Relaxed point defects in MgAl2C2 (P-3m1)

Each is one defect in a periodic cell, named by the atoms that it adds and removes. Nearby atoms may have rearranged, and its site needn't be the most stable one. Unless it was free, the lattice is the bulk crystal's, which may come from another functional.

B in place of one C atom (Al36BC35Mg18, charge +1, atomic moments summing to 1.1 μB), relaxed in r2SCAN+rVV10:
90
Lattice="10.1096 0 0 5.0548 8.7551 0 0 0 11.5445" pbc="T T T"
Mg 5.053 2.925 -0.001
Mg 6.751 5.843 0.007
Mg 13.48 5.84 0
B 10.12 1.954 1.46
C 3.377 1.946 1.563
C 6.722 1.954 1.556
C 5.043 4.852 1.564
C 8.393 4.889 1.559
C 11.8 4.872 1.559
C 6.749 7.735 1.56
C 13.475 7.747 1.56
C 10.107 7.779 1.554
Al 1.733 0.901 2.017
Al 8.356 0.918 2.024
Al 5.055 0.958 2.031
Al 3.369 3.895 2.035
Al 6.73 3.905 2.032
Al 10.082 3.967 2.014
Al 5.061 6.79 2.032
Al 8.431 6.81 2.03
Al 11.783 6.811 2.03
Al 3.369 1.95 3.755
Al 6.729 1.96 3.754
Al 10.121 1.961 3.772
Al 5.048 4.857 3.759
Al 8.408 4.877 3.762
Al 11.795 4.867 3.757
Al 6.739 7.759 3.76
Al 10.109 7.78 3.757
Al 13.487 7.762 3.754
C 1.691 0.963 4.207
C 5.058 0.973 4.209
C 8.428 0.975 4.186
C 3.365 3.893 4.221
C 6.739 3.897 4.221
C 10.104 3.909 4.221
C 5.059 6.803 4.221
C 8.434 6.819 4.228
C 11.797 6.818 4.215
Mg 1.692 2.93 5.79
Mg 5.048 2.921 5.782
Mg 8.418 2.932 5.785
Mg 3.372 5.829 5.786
Mg 6.731 5.832 5.787
Mg 10.106 5.849 5.784
Mg 5.062 8.747 5.778
Mg 8.438 8.743 5.786
Mg 11.783 8.742 5.785
C 3.368 1.944 7.324
C 6.739 1.943 7.328
C 10.108 1.943 7.317
C 5.051 4.86 7.333
C 8.421 4.862 7.331
C 11.791 4.86 7.328
C 6.735 7.779 7.327
C 10.107 7.778 7.328
C 13.478 7.782 7.326
Al 1.684 0.976 7.791
Al 5.057 0.974 7.794
Al 8.431 0.979 7.793
Al 3.372 3.893 7.8
Al 6.74 3.893 7.797
Al 10.11 3.887 7.794
Al 5.055 6.809 7.795
Al 8.423 6.811 7.796
Al 11.799 6.81 7.794
Al 3.376 1.944 9.515
Al 6.742 1.948 9.518
Al 10.111 1.947 9.548
Al 5.057 4.868 9.524
Al 8.426 4.87 9.514
Al 11.799 4.871 9.513
Al 6.747 7.781 9.514
Al 10.113 7.784 9.501
Al 13.482 7.783 9.518
C 1.695 0.975 9.972
C 5.063 0.976 9.98
C 8.427 0.976 9.983
C 3.376 3.895 9.985
C 6.746 3.898 9.985
C 10.117 3.904 9.975
C 5.064 6.818 9.987
C 8.436 6.817 9.98
C 11.8 6.817 9.98
Mg 1.735 2.957 11.521
Mg 8.387 2.963 11.531
Mg 10.109 5.865 11.518
Mg 5.074 8.702 11.538
Mg 8.453 8.735 11.516
Mg 11.778 8.741 11.513

B in place of one C atom (Al36BC35Mg18, charge +3), loosely relaxed in r2SCAN+rVV10:
90
Lattice="10.1096 0 0 5.0548 8.7551 0 0 0 11.5445" pbc="T T T"
C 6.582 1.985 1.429
C 13.435 7.622 1.435
C 10.087 7.768 1.528
Al 8.073 0.768 1.626
C 3.3 1.964 1.58
C 8.445 4.828 1.59
C 11.777 4.792 1.584
C 5.057 4.863 1.576
C 6.718 7.821 1.597
Al 4.997 0.967 1.985
Al 6.727 3.911 2.004
Al 5.067 6.787 2.007
Al 8.426 6.812 2.023
Al 11.759 6.761 1.979
Al 3.381 3.897 2.066
Al 1.718 0.978 2.177
B 9.709 1.711 2.216
Al 10.129 3.923 2.169
C 8.748 1.162 3.48
Al 6.81 1.964 3.606
Al 13.529 7.828 3.612
Al 10.128 7.794 3.718
Al 3.452 1.971 3.817
Al 5.077 4.874 3.761
Al 8.424 4.891 3.772
Al 11.857 4.92 3.819
Al 6.763 7.771 3.775
Al 10.343 2.079 4.131
C 5.168 0.981 4.185
C 3.412 3.917 4.25
C 6.779 3.874 4.201
C 5.06 6.85 4.203
C 8.449 6.825 4.199
C 11.855 6.904 4.185
C 1.822 0.955 4.342
C 10.16 4.017 4.336
Mg 5.157 2.917 5.773
Mg 6.727 5.83 5.825
Mg 3.424 5.918 5.774
Mg 10.096 5.857 5.795
Mg 8.431 8.741 5.798
Mg 11.641 8.672 5.84
Mg 1.898 3.033 5.914
Mg 8.386 3.079 5.87
Mg 5.173 8.643 5.871
C 6.736 1.938 7.3
C 10.1 1.939 7.281
C 8.423 4.848 7.343
C 5.075 4.875 7.342
C 6.726 7.784 7.344
C 10.082 7.765 7.309
C 13.472 7.78 7.299
C 3.369 1.966 7.362
C 11.813 4.851 7.356
Al 1.682 0.996 7.797
Al 5.041 0.979 7.807
Al 8.425 0.973 7.757
Al 3.419 3.919 7.836
Al 6.728 3.887 7.835
Al 10.128 3.878 7.794
Al 5.045 6.803 7.834
Al 8.396 6.793 7.785
Al 11.793 6.795 7.803
Al 3.372 1.943 9.51
Al 6.733 1.919 9.527
Al 5.063 4.87 9.545
Al 8.424 4.854 9.504
Al 11.792 4.868 9.515
Al 10.04 7.745 9.456
Al 6.731 7.788 9.504
Al 13.452 7.79 9.53
Al 10.094 1.938 9.561
C 5.04 0.942 9.946
C 11.758 6.814 9.948
C 1.677 0.982 10.012
C 8.418 0.971 10.004
C 3.383 3.902 10.009
C 6.741 3.881 9.983
C 10.113 3.883 10.014
C 5.044 6.821 9.987
C 8.391 6.791 9.982
Mg 11.527 8.61 11.369
Mg 3.286 0.004 11.536
Mg 5.047 2.926 11.538
Mg 1.822 2.992 11.494
Mg 8.333 2.964 11.493
Mg 3.377 5.821 11.54
Mg 6.739 5.835 11.493
Mg 10.065 5.77 11.533
Mg 5.051 8.654 11.492

B in place of one C atom (Al36BC35Mg18, atomic moments summing to 0.5 μB), loosely relaxed in r2SCAN+rVV10:
90
Lattice="10.1096 0 0 5.0548 8.7551 0 0 0 11.5445" pbc="T T T"
Mg 5.051 2.918 0.009
Mg 11.79 2.92 0.002
Mg 6.749 5.842 0.012
Mg 13.473 5.84 0.01
Mg 5.08 8.728 0.002
B 10.12 1.952 1.466
C 3.394 1.939 1.561
C 6.729 1.946 1.57
C 5.047 4.856 1.563
C 8.398 4.889 1.56
C 11.803 4.887 1.56
C 6.752 7.739 1.56
C 10.11 7.781 1.562
C 13.473 7.762 1.572
Al 1.729 0.922 1.989
Al 5.061 0.965 2.034
Al 3.366 3.891 2.023
Al 6.736 3.896 2.032
Al 10.096 3.951 1.995
Al 5.057 6.801 2.03
Al 8.433 6.812 2.029
Al 11.792 6.815 2.034
Al 8.39 0.942 2.057
Al 3.364 1.948 3.741
Al 10.078 1.939 3.733
Al 11.79 4.862 3.746
Al 6.736 7.77 3.748
Al 6.729 1.949 3.764
Al 5.048 4.858 3.751
Al 8.415 4.869 3.753
Al 10.109 7.781 3.762
Al 13.477 7.769 3.766
C 1.681 0.971 4.199
C 5.048 0.975 4.218
C 3.366 3.892 4.212
C 6.739 3.896 4.217
C 10.105 3.899 4.217
C 5.057 6.805 4.217
C 8.43 6.817 4.224
C 11.792 6.809 4.221
C 8.402 0.961 4.255
Mg 6.748 0.001 5.78
Mg 10.109 0.009 5.77
Mg 5.045 2.918 5.775
Mg 8.43 2.916 5.776
Mg 11.778 2.914 5.766
Mg 3.367 5.828 5.778
Mg 6.737 5.835 5.775
Mg 10.109 5.839 5.777
Mg 8.429 8.751 5.777
C 3.371 1.943 7.321
C 6.738 1.943 7.336
C 10.111 1.943 7.321
C 5.052 4.86 7.331
C 8.421 4.864 7.328
C 11.794 4.863 7.326
C 6.738 7.777 7.322
C 10.111 7.78 7.334
C 13.479 7.781 7.337
Al 1.689 0.974 7.797
Al 5.058 0.975 7.794
Al 8.433 0.978 7.797
Al 3.371 3.891 7.792
Al 6.742 3.893 7.794
Al 10.112 3.891 7.799
Al 5.057 6.81 7.792
Al 8.428 6.812 7.79
Al 11.801 6.81 7.795
Al 3.373 1.946 9.518
Al 10.114 1.949 9.536
Al 6.741 1.951 9.52
Al 5.055 4.866 9.525
Al 8.425 4.869 9.513
Al 11.798 4.866 9.518
Al 6.745 7.781 9.513
Al 10.114 7.785 9.508
Al 13.484 7.781 9.521
C 1.7 0.971 9.954
C 5.063 0.978 9.983
C 8.428 0.978 9.979
C 3.375 3.894 9.983
C 6.745 3.9 9.985
C 10.114 3.908 9.958
C 5.064 6.815 9.985
C 8.434 6.816 9.978
C 11.8 6.817 9.985
Mg 8.41 2.957 11.54
Mg 10.114 5.861 11.528
Mg 8.452 8.743 11.523
Mg 11.796 8.753 11.536

B in place of one C atom (Al72BC71Mg36, charge -1), relaxed in r2SCAN+rVV10:
180
Lattice="10.1096 -5.8368 -5.7722 0 11.6735 -5.7722 10.1096 5.8368 5.7722" pbc="T T T"
Al 10.11 3.896 -9.52
Al 8.401 6.797 -9.539
Al 11.819 6.797 -9.538
Al 10.109 7.782 -7.855
Al 10.109 1.95 -7.798
Al 8.417 4.866 -7.798
Al 11.802 4.866 -7.799
Al 6.737 7.775 -7.798
Al 13.482 7.775 -7.798
C 10.109 -1.93 -7.37
C 8.424 0.977 -7.332
C 11.795 0.977 -7.332
C 6.731 3.886 -7.325
C 10.11 3.894 -7.329
C 13.488 3.886 -7.325
C 5.045 6.806 -7.324
C 8.411 6.803 -7.298
C 11.808 6.802 -7.297
C 15.174 6.806 -7.324
C 3.373 9.726 -7.332
C 6.741 9.728 -7.329
C 10.109 9.744 -7.298
C 13.477 9.728 -7.329
C 16.846 9.726 -7.332
Mg 10.11 -5.811 -5.758
Mg 8.449 -2.93 -5.759
Mg 11.771 -2.931 -5.758
Mg 6.75 -0.002 -5.763
Mg 10.11 0.009 -5.775
Mg 13.469 -0.003 -5.763
Mg 5.058 2.92 -5.769
Mg 8.424 2.929 -5.773
Mg 11.795 2.928 -5.773
Mg 15.161 2.92 -5.769
Mg 3.372 5.839 -5.769
Mg 6.749 5.842 -5.775
Mg 13.47 5.842 -5.774
Mg 16.847 5.839 -5.769
Mg 10.11 5.857 -5.791
Mg 8.442 8.745 -5.792
Mg 11.776 8.745 -5.791
Mg 1.687 8.767 -5.763
Mg 5.063 8.75 -5.773
Mg 15.156 8.75 -5.773
Mg 18.532 8.767 -5.763
Mg 6.748 11.669 -5.773
Mg 10.109 11.663 -5.774
Mg 13.47 11.669 -5.773
B 10.11 -3.891 -4.316
C 8.408 -0.935 -4.208
C 11.811 -0.935 -4.208
C 6.735 1.957 -4.212
C 10.11 1.957 -4.211
C 13.485 1.958 -4.212
C 5.056 4.865 -4.212
C 8.424 4.865 -4.205
C 11.796 4.865 -4.205
C 15.163 4.865 -4.212
C 3.378 7.772 -4.212
C 6.74 7.78 -4.205
C 10.11 7.782 -4.206
C 13.479 7.78 -4.205
C 16.842 7.772 -4.212
C 1.71 10.668 -4.208
C 5.066 10.695 -4.211
C 8.427 10.701 -4.205
C 11.793 10.701 -4.205
C 15.154 10.694 -4.211
C 18.51 10.667 -4.208
Al 10.11 -1.918 -3.765
Al 3.37 3.892 -3.751
Al 16.849 3.892 -3.751
Al 1.687 6.809 -3.75
Al 18.533 6.809 -3.751
Al 6.744 -1.948 -3.749
Al 13.475 -1.948 -3.749
Al 5.055 0.975 -3.75
Al 8.419 0.99 -3.745
Al 11.8 0.991 -3.745
Al 15.164 0.975 -3.75
Al 6.738 3.897 -3.747
Al 10.11 3.9 -3.748
Al 13.481 3.897 -3.747
Al 5.059 6.806 -3.747
Al 8.426 6.811 -3.749
Al 11.793 6.811 -3.748
Al 15.161 6.806 -3.746
Al 3.383 9.715 -3.745
Al 6.748 9.724 -3.747
Al 10.11 9.726 -3.748
Al 13.472 9.724 -3.747
Al 16.836 9.715 -3.745
Al 5.074 12.643 -3.745
Al 8.43 12.645 -3.746
Al 11.789 12.645 -3.747
Al 15.146 12.642 -3.745
Al 5.058 -0.975 -2.026
Al 8.429 -0.967 -2.026
Al 11.789 -0.967 -2.026
Al 15.16 -0.975 -2.026
Al 3.37 1.946 -2.026
Al 16.848 1.947 -2.026
Al 6.737 1.952 -2.019
Al 10.109 1.952 -2.018
Al 13.482 1.952 -2.019
Al 1.686 4.865 -2.026
Al 5.052 4.863 -2.018
Al 8.425 4.866 -2.018
Al 11.794 4.866 -2.018
Al 15.166 4.863 -2.018
Al 18.533 4.865 -2.027
Al 3.373 7.778 -2.019
Al 6.741 7.781 -2.019
Al 10.109 7.782 -2.022
Al 13.477 7.781 -2.018
Al 16.845 7.778 -2.019
Al 5.06 10.698 -2.018
Al 8.426 10.7 -2.019
Al 11.792 10.7 -2.019
Al 15.159 10.698 -2.018
Al 6.745 13.618 -2.019
Al 10.109 13.622 -2.018
Al 13.473 13.618 -2.019
C 1.697 0.966 -1.598
C 5.058 0.972 -1.56
C 8.423 0.984 -1.552
C 11.796 0.984 -1.552
C 15.161 0.972 -1.559
C 18.521 0.966 -1.598
C 3.37 3.892 -1.561
C 6.738 3.896 -1.553
C 10.109 3.897 -1.553
C 13.481 3.896 -1.553
C 16.848 3.893 -1.561
C 5.057 6.807 -1.553
C 8.425 6.811 -1.554
C 11.793 6.811 -1.554
C 15.161 6.808 -1.553
C 6.744 9.726 -1.553
C 10.109 9.728 -1.554
C 13.475 9.726 -1.553
C 8.428 12.647 -1.553
C 11.79 12.646 -1.553
C 10.109 15.565 -1.561
Mg 3.377 -0.004 -0.003
Mg 16.842 -0.004 -0.002
Mg 5.047 2.911 0.01
Mg 8.424 2.915 0.003
Mg 11.795 2.915 0.003
Mg 15.172 2.911 0.01
Mg 6.738 5.837 0.003
Mg 10.109 5.838 0.004
Mg 13.481 5.837 0.003
Mg 8.425 8.755 0.004
Mg 11.794 8.755 0.004
Mg 10.11 11.676 0.003
C 8.426 4.858 1.547
C 11.794 4.859 1.547
C 6.735 7.786 1.547
C 10.11 7.782 1.546
C 13.484 7.786 1.547
C 8.42 10.703 1.547
C 11.8 10.703 1.547
C 3.412 1.94 1.565
C 6.753 1.944 1.56
C 10.11 1.944 1.56
C 13.466 1.944 1.56
C 16.808 1.941 1.565
C 5.057 4.865 1.558
C 15.163 4.865 1.558
C 10.11 13.617 1.557
Al 6.741 3.891 2.022
Al 10.11 3.891 2.021
Al 13.478 3.891 2.022
Al 8.424 6.809 2.021
Al 11.795 6.81 2.022
Al 10.11 9.729 2.022
Al 8.424 4.863 3.746
Al 11.795 4.863 3.745
Al 10.109 7.783 3.764
